Relaxed structures: Hf2GeSb

One point defect at a time was put into Hf2GeSb: Ge vacancy; Sb-on-Ge antisite; Ge-on-Hf antisite. The perfect cell has 32 atoms. Its lattice was held, and the atoms relaxed.

A neutral Ge vacancy in Hf2GeSb (P63/mmc), 32-atom cell, relaxed in r2SCAN:
{"group": "P-3m1", "cell": {"a": 7.863, "c": 13.151}, "sites": [["Ge", "1b", 0, 0, 0.5], ["Ge", "3e", 0, 0.5, 0], ["Ge", "3f", 0, 0.5, 0.5], ["Hf", "2d", "1/3", "2/3", 0.109], ["Hf", "2d", "1/3", "2/3", 0.3887], ["Hf", "6i", 0.1657, 0.3314, 0.8926], ["Hf", "6i", 0.1675, 0.3349, 0.6102], ["Sb", "2d", "1/3", "2/3", 0.7546], ["Sb", "6i", 0.1649, 0.3299, 0.2486]]}

A neutral Ge vacancy in Hf2GeSb (P63/mmc), 32-atom cell, relaxed in PBEsol:
{"group": "P-3m1", "cell": {"a": 7.766, "c": 13.123}, "sites": [["Ge", "1b", 0, 0, 0.5], ["Ge", "3e", 0, 0.5, 0], ["Ge", "3f", 0, 0.5, 0.5], ["Hf", "2d", "1/3", "2/3", 0.1091], ["Hf", "2d", "1/3", "2/3", 0.3888], ["Hf", "6i", 0.1635, 0.3271, 0.8935], ["Hf", "6i", 0.168, 0.3359, 0.6103], ["Sb", "2d", "1/3", "2/3", 0.7561], ["Sb", "6i", 0.165, 0.3301, 0.2489]]}

A neutral Sb-on-Ge antisite in Hf2GeSb (P63/mmc), 32-atom cell, relaxed in r2SCAN:
{"group": "P-3m1", "cell": {"a": 7.863, "c": 13.151}, "sites": [["Ge", "1b", 0, 0, 0.5], ["Ge", "3e", 0, 0.5, 0], ["Ge", "3f", 0, 0.5, 0.5], ["Hf", "2d", "1/3", "2/3", 0.1108], ["Hf", "2d", "1/3", "2/3", 0.3902], ["Hf", "6i", 0.165, 0.33, 0.6088], ["Hf", "6i", 0.1754, 0.3507, 0.8859], ["Sb", "1a", 0, 0, 0], ["Sb", "2d", "1/3", "2/3", 0.7429], ["Sb", "6i", 0.1667, 0.3333, 0.2501]]}

A neutral Sb-on-Ge antisite in Hf2GeSb (P63/mmc), 32-atom cell, relaxed in PBEsol:
{"group": "P-3m1", "cell": {"a": 7.766, "c": 13.123}, "sites": [["Ge", "1b", 0, 0, 0.5], ["Ge", "3e", 0, 0.5, 0], ["Ge", "3f", 0, 0.5, 0.5], ["Hf", "2d", "1/3", "2/3", 0.1106], ["Hf", "2d", "1/3", "2/3", 0.3903], ["Hf", "6i", 0.165, 0.33, 0.6087], ["Hf", "6i", 0.1753, 0.3507, 0.886], ["Sb", "1a", 0, 0, 0], ["Sb", "2d", "1/3", "2/3", 0.7426], ["Sb", "6i", 0.1666, 0.3332, 0.2501]]}

A neutral Ge-on-Hf antisite in Hf2GeSb (P63/mmc), 32-atom cell, relaxed in r2SCAN:
{"group": "P3m1", "cell": {"a": 7.863, "c": 13.151}, "sites": [["Ge", "1a", 0, 0, 0.5949], ["Ge", "1b", "1/3", "2/3", 0.0015], ["Ge", "1b", "1/3", "2/3", 0.5004], ["Ge", "3d", 0.3355, 0.1677, 0.0007], ["Ge", "3d", 0.3363, 0.1681, 0.5003], ["Hf", "1a", 0, 0, 0.8935], ["Hf", "1c", "2/3", "1/3", 0.1109], ["Hf", "1c", "2/3", "1/3", 0.3865], ["Hf", "3d", 0.002, 0.501, 0.8896], ["Hf", "3d", 0.0043, 0.5021, 0.6116], ["Hf", "3d", 0.1659, 0.3318, 0.11], ["Hf", "3d", 0.1674, 0.3349, 0.3902], ["Sb", "1a", 0, 0, 0.2512], ["Sb", "1c", "2/3", "1/3", 0.7484], ["Sb", "3d", 0.0015, 0.5007, 0.2493], ["Sb", "3d", 0.1652, 0.3304, 0.7526]]}

A neutral Ge-on-Hf antisite in Hf2GeSb (P63/mmc), 32-atom cell, relaxed in PBEsol:
{"group": "P3m1", "cell": {"a": 7.766, "c": 13.123}, "sites": [["Ge", "1a", 0, 0, 0.6013], ["Ge", "1b", "1/3", "2/3", 0.001], ["Ge", "1b", "1/3", "2/3", 0.4997], ["Ge", "3d", 0.3344, 0.1672, 0.5007], ["Ge", "3d", 0.3357, 0.1678, 0.0005], ["Hf", "1a", 0, 0, 0.8937], ["Hf", "1c", "2/3", "1/3", 0.111], ["Hf", "1c", "2/3", "1/3", 0.3874], ["Hf", "3d", 0.0011, 0.5006, 0.8896], ["Hf", "3d", 0.0035, 0.5017, 0.6106], ["Hf", "3d", 0.1662, 0.3323, 0.1096], ["Hf", "3d", 0.1672, 0.3344, 0.3899], ["Sb", "1a", 0, 0, 0.2507], ["Sb", "1c", "2/3", "1/3", 0.7478], ["Sb", "3d", 0.0013, 0.5007, 0.2492], ["Sb", "3d", 0.1655, 0.3309, 0.7522]]}
